Relaxed surfaces of Tm3AsSe2 (Immm)

Miller indices refer to the conventional cell with roughly a = 4.0 Å, b = 5.7 Å, c = 12.2 Å. A slab's termination, or an adsorbate's site, needn't be the most stable one. Unless it was free, the lattice is the bulk crystal's, which may come from another functional.

A (103) slab with C added as an adsorbate (3 As, 1 C, 6 Se and 9 Tm atoms), relaxed in RPBE with the first 12 atoms held:
19
Lattice="5.7304 0 0 -2.8652 8.6506 0 0 0 21.2266" pbc="T T F"
As 0 2.921 6.276
Se 0 8.635 6.315
Se 2.866 5.821 6.356
Tm 2.865 2.893 6.649
Tm 0 0.123 6.677
Tm 0.001 5.707 6.676
Tm 0.002 2.851 9.299
As 0 0.034 9.363
Tm 2.865 0.034 9.363
Se 2.867 2.944 9.354
Se -0.002 5.773 9.373
Tm 2.863 5.867 9.427
Tm 0.027 0.051 12.055
Se -0.132 2.84 12.195
Se 2.894 0.098 12.339
Tm 2.739 3.141 12.29
Tm 0.249 5.759 12.311
As 3.101 5.951 12.396
C 1.897 4.813 13.461

A (103) slab with O added as an adsorbate (3 As, 1 O, 6 Se and 9 Tm atoms), relaxed in RPBE with the first 12 atoms held:
19
Lattice="5.7304 0 0 -2.8652 8.6506 0 0 0 21.2266" pbc="T T F"
As 0 2.921 6.276
Se 0 8.635 6.315
Se 2.866 5.821 6.356
Tm 2.865 2.893 6.649
Tm 0 0.123 6.677
Tm 0.001 5.707 6.676
Tm 0.002 2.851 9.299
As 0 0.034 9.363
Tm 2.865 0.034 9.363
Se 2.867 2.944 9.354
Se -0.002 5.773 9.373
Tm 2.863 5.867 9.427
Tm -0.001 0.003 12.041
Se 0.267 2.837 12.144
As 2.613 5.904 12.252
Se 2.872 0.114 12.474
Tm -0.288 5.674 12.811
Tm 3.293 3.284 12.998
O -1.249 4.442 14.149

A (103) slab (3 As, 6 Se and 9 Tm atoms), relaxed in RPBE with the first 12 atoms held:
18
Lattice="5.7304 0 0 -2.8652 8.6506 0 0 0 21.2266" pbc="T T F"
As 0 2.921 6.276
Se 0 8.635 6.315
Se 2.866 5.821 6.356
Tm 2.865 2.893 6.649
Tm 0 0.123 6.677
Tm 0.001 5.707 6.676
Tm 0.002 2.851 9.299
As 0 0.034 9.363
Tm 2.865 0.034 9.363
Se 2.867 2.944 9.354
Se -0.002 5.773 9.373
Tm 2.863 5.867 9.427
Tm 2.866 3.009 12.048
Tm -0.001 5.818 12.077
Tm 2.865 8.6 12.05
Se 2.864 0.076 12.419
Se 0 2.893 12.377
As 2.864 5.796 12.455

A (010) slab (3 As, 6 Se and 9 Tm atoms), relaxed in RPBE:
18
Lattice="4.07 0 0 0 12.2574 0 0 0 21.0304" pbc="T T F"
Se 2.035 2.038 7.461
As 2.035 6.129 7.494
Se 2.035 10.219 7.461
Tm 0 0 7.849
Tm 0 4.187 7.811
Tm 0 8.071 7.811
As 0 0 10.515
Tm 2.035 1.964 10.515
Se 0 4.064 10.515
Tm 2.035 6.129 10.515
Se 0 8.193 10.515
Tm 2.035 10.293 10.515
Tm 0 0 13.181
Tm 0 4.187 13.219
Tm 0 8.071 13.219
As 2.035 6.129 13.537
Se 2.035 2.038 13.57
Se 2.035 10.219 13.57

A (010) slab with C added as an adsorbate (6 As, 1 C, 12 Se and 18 Tm atoms), relaxed in RPBE with the first 24 atoms held:
37
Lattice="8.14 0 0 0 12.2574 0 0 0 21.0304" pbc="T T F"
Se 2.035 2.038 6.211
Se 6.105 2.038 6.211
As 2.035 6.129 6.244
As 6.105 6.129 6.244
Se 2.035 10.219 6.211
Se 6.105 10.219 6.211
Tm 0 0 6.599
Tm 4.07 0 6.599
Tm 0 4.187 6.561
Tm 4.07 4.187 6.561
Tm 0 8.071 6.561
Tm 4.07 8.071 6.561
As 0 0 9.265
As 4.07 0 9.265
Tm 2.035 1.964 9.265
Tm 6.105 1.964 9.265
Se 0 4.064 9.265
Se 4.07 4.064 9.265
Tm 2.035 6.129 9.265
Tm 6.105 6.129 9.265
Se 0 8.193 9.265
Se 4.07 8.193 9.265
Tm 2.035 10.293 9.265
Tm 6.105 10.293 9.265
Tm 0.006 12.252 11.934
Tm 4.064 12.252 11.934
Tm 0.069 8.168 11.972
Tm 4.001 8.168 11.972
Se 6.105 1.877 12.198
Tm 4.224 4.247 12.186
Tm 7.986 4.247 12.186
As 6.105 6.389 12.216
Se 2.035 2.032 12.281
As 2.035 6.172 12.254
Se 6.105 10.246 12.297
Se 2.035 10.265 12.371
C 6.105 4.713 13.268

A (010) slab with C added as an adsorbate (6 As, 1 C, 12 Se and 18 Tm atoms), relaxed in RPBE with the first 24 atoms held:
37
Lattice="8.14 0 0 0 12.2574 0 0 0 21.0304" pbc="T T F"
Se 2.035 2.038 6.211
Se 6.105 2.038 6.211
As 2.035 6.129 6.244
As 6.105 6.129 6.244
Se 2.035 10.219 6.211
Se 6.105 10.219 6.211
Tm 0 0 6.599
Tm 4.07 0 6.599
Tm 0 4.187 6.561
Tm 4.07 4.187 6.561
Tm 0 8.071 6.561
Tm 4.07 8.071 6.561
As 0 0 9.265
As 4.07 0 9.265
Tm 2.035 1.964 9.265
Tm 6.105 1.964 9.265
Se 0 4.064 9.265
Se 4.07 4.064 9.265
Tm 2.035 6.129 9.265
Tm 6.105 6.129 9.265
Se 0 8.193 9.265
Se 4.07 8.193 9.265
Tm 2.035 10.293 9.265
Tm 6.105 10.293 9.265
Tm 0 0 11.939
Tm 4.07 0 11.928
Tm 4.07 4.182 11.973
Tm 4.07 8.075 11.973
Tm 0 4.174 12.122
Tm 0 8.083 12.122
As 2.071 6.129 12.221
As 6.069 6.129 12.221
Se 2.047 2.012 12.316
Se 6.093 2.012 12.316
Se 2.047 10.245 12.316
Se 6.093 10.245 12.316
C 0 6.129 13.236

A (010) slab with O added as an adsorbate (6 As, 1 O, 12 Se and 18 Tm atoms), relaxed in RPBE with the first 24 atoms held:
37
Lattice="8.14 0 0 0 12.2574 0 0 0 21.0304" pbc="T T F"
Se 2.035 2.038 6.211
Se 6.105 2.038 6.211
As 2.035 6.129 6.244
As 6.105 6.129 6.244
Se 2.035 10.219 6.211
Se 6.105 10.219 6.211
Tm 0 0 6.599
Tm 4.07 0 6.599
Tm 0 4.187 6.561
Tm 4.07 4.187 6.561
Tm 0 8.071 6.561
Tm 4.07 8.071 6.561
As 0 0 9.265
As 4.07 0 9.265
Tm 2.035 1.964 9.265
Tm 6.105 1.964 9.265
Se 0 4.064 9.265
Se 4.07 4.064 9.265
Tm 2.035 6.129 9.265
Tm 6.105 6.129 9.265
Se 0 8.193 9.265
Se 4.07 8.193 9.265
Tm 2.035 10.293 9.265
Tm 6.105 10.293 9.265
Se 6.105 2.398 12.044
Tm 0.045 4.225 11.964
Tm 4.025 4.225 11.964
Tm 0.045 8.032 11.964
Tm 4.025 8.032 11.964
Se 6.105 9.86 12.044
Tm 7.777 0 12.25
As 6.105 6.129 12.244
Tm 4.438 0 12.251
Se 2.035 2.013 12.29
As 2.035 6.129 12.341
Se 2.035 10.245 12.29
O 6.108 0 13.454

A (010) slab (6 As, 12 Se and 18 Tm atoms), relaxed in RPBE with the first 24 atoms held:
36
Lattice="8.14 0 0 0 12.2574 0 0 0 21.0304" pbc="T T F"
Se 2.035 2.038 6.211
Se 6.105 2.038 6.211
As 2.035 6.129 6.244
As 6.105 6.129 6.244
Se 2.035 10.219 6.211
Se 6.105 10.219 6.211
Tm 0 0 6.599
Tm 4.07 0 6.599
Tm 0 4.187 6.561
Tm 4.07 4.187 6.561
Tm 0 8.071 6.561
Tm 4.07 8.071 6.561
As 0 0 9.265
As 4.07 0 9.265
Tm 2.035 1.964 9.265
Tm 6.105 1.964 9.265
Se 0 4.064 9.265
Se 4.07 4.064 9.265
Tm 2.035 6.129 9.265
Tm 6.105 6.129 9.265
Se 0 8.193 9.265
Se 4.07 8.193 9.265
Tm 2.035 10.293 9.265
Tm 6.105 10.293 9.265
Tm -0.001 0 11.933
Tm 4.071 0 11.933
Tm 4.072 4.19 11.967
Tm 8.138 4.19 11.967
Tm 4.072 8.067 11.967
Tm 8.138 8.067 11.967
Se 2.035 2.039 12.325
Se 6.105 2.038 12.325
As 2.035 6.129 12.291
As 6.105 6.129 12.288
Se 2.035 10.219 12.325
Se 6.105 10.22 12.325
